Relaxed crystal structures

SrEuSi4 (I-4m2), relaxed in r2SCAN:
{"group": "I-4m2", "cell": {"a": 4.364, "c": 13.715}, "sites": [["Sr", "2a", 0, 0, 0], ["Eu", "2c", 0, 0.5, 0.25], ["Si", "4e", 0, 0, 0.4144], ["Si", "4f", 0, 0.5, 0.6668]]}

LaYSi4 (I-4m2), relaxed in r2SCAN:
{"group": "I-4m2", "cell": {"a": 4.263, "c": 13.581}, "sites": [["La", "2a", 0, 0, 0], ["Y", "2c", 0, 0.5, 0.25], ["Si", "4e", 0, 0, 0.4129], ["Si", "4f", 0, 0.5, 0.6659]]}

LaAlSi (I-4m2), relaxed in r2SCAN:
{"group": "I-4m2", "cell": {"a": 4.335, "c": 14.706}, "sites": [["La", "2a", 0, 0, 0], ["La", "2c", 0, 0.5, 0.25], ["Al", "4e", 0, 0, 0.4142], ["Si", "4f", 0, 0.5, 0.6696]]}

YGaSi (I-4m2), relaxed in r2SCAN:
{"group": "I-4m2", "cell": {"a": 4.093, "c": 14.081}, "sites": [["Y", "2a", 0, 0, 0], ["Y", "2c", 0, 0.5, 0.25], ["Ga", "4e", 0, 0, 0.416], ["Si", "4f", 0, 0.5, 0.6684]]}

YZnSi (I-4m2), no spin, relaxed in r2SCAN:
{"group": "I-4m2", "cell": {"a": 4.07, "c": 14.188}, "sites": [["Y", "2a", 0, 0, 0], ["Y", "2c", 0, 0.5, 0.25], ["Zn", "4e", 0, 0, 0.4163], ["Si", "4f", 0, 0.5, 0.6675]]}

YBeSi (I-4m2), relaxed in r2SCAN:
{"group": "I-4m2", "cell": {"a": 3.943, "c": 13.539}, "sites": [["Y", "2a", 0, 0, 0], ["Y", "2c", 0, 0.5, 0.25], ["Be", "4e", 0, 0, 0.419], ["Si", "4f", 0, 0.5, 0.6621]]}

LuZnSi (I-4m2), relaxed in r2SCAN:
{"group": "I-4m2", "cell": {"a": 3.972, "c": 14.063}, "sites": [["Lu", "2a", 0, 0, 0], ["Lu", "2c", 0, 0.5, 0.25], ["Zn", "4e", 0, 0, 0.4168], ["Si", "4f", 0, 0.5, 0.6677]]}

ScZnSi (I-4m2), no spin, relaxed in r2SCAN:
{"group": "I-4m2", "cell": {"a": 3.873, "c": 13.997}, "sites": [["Sc", "2a", 0, 0, 0], ["Sc", "2c", 0, 0.5, 0.25], ["Zn", "4e", 0, 0, 0.4175], ["Si", "4f", 0, 0.5, 0.6684]]}

LaYZn2Si2 (I-4m2), no spin, relaxed in r2SCAN:
{"group": "I-4m2", "cell": {"a": 4.172, "c": 14.476}, "sites": [["La", "2a", 0, 0, 0], ["Y", "2c", 0, 0.5, 0.25], ["Zn", "4e", 0, 0, 0.414], ["Si", "4f", 0, 0.5, 0.6695]]}

GdZnSi (I-4m2), relaxed in r2SCAN:
{"group": "I-4m2", "cell": {"a": 4.101, "c": 14.247}, "sites": [["Gd", "2a", 0, 0, 0], ["Gd", "2c", 0, 0.5, 0.25], ["Zn", "4e", 0, 0, 0.4161], ["Si", "4f", 0, 0.5, 0.6675]]}
